Relaxed surfaces of Ir3Au2 (R-3m)

Miller indices refer to the conventional cell with roughly a = 2.8 Å, c = 35.0 Å. A slab's termination, or an adsorbate's site, needn't be the most stable one. Unless it was free, the lattice is the bulk crystal's, which may come from another functional.

A (0001) slab (2 Au and 3 Ir atoms, net moment 0.9 μB), relaxed in r2SCAN with the first atom held:
5
Lattice="2.7806 0 0 -1.3903 2.4081 0 0 0 23.4938" pbc="T T F"
Ir 0 1.605 11.874
Ir 0 0 7.165
Au 1.39 0.803 9.511
Ir 0 0 13.954
Au 1.39 0.803 16.37

A (01-15) slab (10 Au and 15 Ir atoms, net moment 1.5 μB), relaxed in r2SCAN:
25
Lattice="2.7806 0 0 1.3903 12.1971 0 0 0 23.4859" pbc="T T F"
Au 1.391 8.787 6.823
Au 2.782 1.55 6.958
Ir 2.782 6.283 7.299
Ir 1.391 4.075 7.353
Ir 2.781 11.192 7.357
Au 2.781 8.251 9.338
Au 1.391 0.958 9.439
Ir 2.781 3.365 9.543
Ir 1.391 5.647 9.466
Ir 1.39 10.699 9.524
Ir 2.781 4.845 11.711
Au 1.391 7.346 11.671
Ir 2.781 9.82 11.743
Au 2.78 0.097 11.814
Ir 1.39 2.598 11.775
Ir 1.39 4.078 13.943
Ir 2.78 1.796 14.02
Au 2.78 6.485 14.047
Ir 1.39 8.942 13.962
Au 2.78 11.389 14.148
Ir 2.78 3.368 16.133
Ir 2.78 8.448 16.129
Ir 1.389 1.16 16.187
Au 1.389 5.893 16.528
Au 1.39 10.853 16.663

A (01-12) slab (20 Au and 30 Ir atoms, net moment 3.8 μB), relaxed in r2SCAN:
50
Lattice="2.7806 0 0 0 23.2585 0 0 0 26.245" pbc="T T F"
Au 1.39 8.378 6.98
Au 1.39 20.326 7.232
Ir 0 22.634 7.638
Ir 0 6.429 8.273
Ir 0 18.158 8.256
Au 0 1.968 8.656
Au 0 13.625 8.749
Ir 1.39 4.345 8.785
Ir 1.39 16.052 8.776
Au 0 8.987 9.537
Ir 1.39 11.365 9.593
Ir 1.39 22.977 9.767
Au 0 20.521 9.915
Ir 1.39 6.37 10.503
Ir 1.39 18.063 10.523
Ir 0 15.841 11.048
Ir 0 4.136 11.066
Au 1.39 13.471 11.39
Au 1.39 1.789 11.514
Ir 0 11.032 11.83
Au 1.39 8.554 12.141
Ir 0 22.671 12.103
Au 1.39 20.206 12.391
Ir 0 6.079 12.851
Ir 0 17.718 12.879
Ir 1.39 3.888 13.394
Ir 1.39 15.507 13.366
Au 0 13.02 13.854
Au 0 1.414 14.104
Ir 1.39 10.555 14.142
Ir 1.39 22.194 14.415
Au 0 8.178 14.731
Au 0 19.755 14.855
Ir 1.39 5.831 15.179
Ir 1.39 17.384 15.197
Ir 0 3.598 15.742
Ir 0 15.162 15.722
Au 1.39 12.705 16.33
Ir 0 10.249 16.478
Au 1.39 0.98 16.708
Ir 0 21.861 16.652
Ir 0 5.622 17.46
Ir 0 17.174 17.469
Au 1.39 19.601 17.496
Au 1.39 7.999 17.589
Ir 1.39 3.538 17.972
Ir 1.39 15.067 17.989
Ir 1.39 10.591 18.607
Au 0 12.9 19.013
Au 0 1.59 19.265

A (01-18) slab (20 Au and 30 Ir atoms, net moment 2.1 μB), relaxed in r2SCAN:
50
Lattice="5.5612 0 0 0 13.187 0 0 0 24.8363" pbc="T T F"
Au 1.394 2.147 7.502
Au 4.171 2.145 7.487
Au 2.781 12.989 7.903
Ir 0.004 12.796 8.037
Au 2.783 8.998 8.087
Au 5.56 8.987 8.074
Ir 2.781 4.476 8.172
Ir 5.561 4.475 8.176
Ir 4.168 6.649 8.309
Ir 1.391 6.651 8.309
Ir 1.394 11.084 9.198
Ir 4.167 11.09 9.202
Au 5.559 1.337 9.862
Ir 1.428 3.607 10.243
Ir 4.13 3.594 10.232
Ir 0.001 5.893 10.437
Ir 2.779 5.875 10.434
Au 1.388 8.425 10.713
Au 4.168 8.428 10.711
Ir 0 10.817 11.42
Ir 2.775 10.859 11.41
Au 1.415 0.055 11.822
Au 4.14 0.053 11.813
Ir 0.001 2.539 12.277
Ir 2.78 2.512 12.266
Ir 1.39 4.812 12.571
Ir 4.17 4.785 12.56
Au 0.031 7.271 13.023
Au 2.756 7.269 13.014
Ir 1.396 9.652 13.426
Ir 4.171 9.694 13.416
Au 0.002 12.083 14.125
Au 2.783 12.086 14.123
Ir 1.392 1.449 14.402
Ir 4.17 1.431 14.4
Ir 0.041 3.73 14.604
Ir 2.743 3.717 14.594
Au 4.173 5.987 14.974
Ir 0.004 9.421 15.634
Ir 2.776 9.427 15.639
Ir 0.003 0.675 16.527
Ir 2.779 0.673 16.527
Ir 1.39 2.848 16.664
Ir 4.171 2.849 16.66
Au 1.388 11.513 16.749
Ir 4.167 7.715 16.799
Au 4.172 11.524 16.762
Au 1.39 7.522 16.933
Au 0 5.179 17.35
Au 2.777 5.177 17.334
